Relaxed point defects in AlTi3N4 (Pm-3m)

Each is one defect in a periodic cell, named by the atoms that it adds and removes. Nearby atoms may have rearranged, and its site needn't be the most stable one. Unless it was free, the lattice is the bulk crystal's, which may come from another functional.

Br in place of one N atom (Al9BrN35Ti27), relaxed in r2SCAN:
72
Lattice="0 -4.2012 -8.4024 -8.4024 0 4.2012 -4.2012 8.4024 0" pbc="T T T"
N -2.104 -0.024 -8.391
Ti -4.184 -2.113 -6.332
N -2.217 -2.101 -6.3
N -4.223 -0.008 -6.307
Ti -2.129 0.016 -6.287
N -6.292 2.097 -6.306
Ti -4.213 2.09 -6.27
Ti -6.324 4.186 -6.302
N -4.198 4.196 -6.293
Ti -6.331 -2.096 -4.515
N -8.406 -2.106 -4.2
N -4.224 -2.094 -4.192
Ti -2.097 -2.099 -4.2
Al -8.391 -0.025 -4.166
N -6.305 0.002 -4.207
Al -4.225 -0.032 -4.192
N -2.095 -0.016 -4.192
Ti -10.486 2.071 -4.214
N -8.391 2.104 -4.182
Ti -6.297 2.128 -4.216
N -4.198 2.102 -4.2
Ti -2.098 2.077 -4.183
Al -12.566 4.211 -4.173
N -10.504 4.211 -4.173
Al -8.434 4.238 -4.165
N -6.3 4.221 -4.208
Al -4.171 4.237 -4.208
Ti -8.714 -2.131 -2.102
Br -6.298 -2.099 -2.099
N -8.391 -0.025 -2.104
N -4.198 0.009 -2.106
Ti -2.072 0.018 -2.098
Ti -6.295 0.317 -2.132
N -10.499 1.983 -2.097
Ti -8.399 2.102 -2.1
Ti -4.182 2.115 -2.13
N -2.103 2.108 -2.093
N -6.298 2.222 -2.102
Ti -10.502 3.888 -2.067
N -8.408 4.23 -2.096
Ti -6.267 4.189 -2.114
N -4.172 4.213 -2.093
Ti -8.084 6.336 -2.097
N -6.179 6.306 -2.099
Ti -4.211 6.318 -2.068
Al -8.364 -0.033 -0.034
N -6.294 -0.007 -0.025
Al -4.232 -0.006 -0.026
N -2.097 0.002 0.001
N -8.407 2.101 -0.017
Ti -6.312 2.134 0.015
N -4.208 2.109 -0.024
Ti -2.109 2.072 -0.015
N -10.492 4.203 0.008
Al -8.406 4.23 -0.033
N -6.292 4.229 -0.009
Al -4.198 4.203 0.001
N -12.574 6.3 -0.007
N -8.392 6.311 0.001
Ti -6.286 6.335 0.017
N -4.187 6.297 0.027
Ti -10.467 6.301 0.316
N -6.301 2.103 1.982
N -8.381 0.01 2.1
Ti -6.298 0.003 2.102
Ti -8.415 2.104 2.076
Ti -10.468 4.187 2.114
N -8.399 4.203 2.102
Ti -6.329 4.219 2.089
Ti -8.383 6.302 2.127
N -8.417 8.396 2.104
N -10.497 6.304 2.222
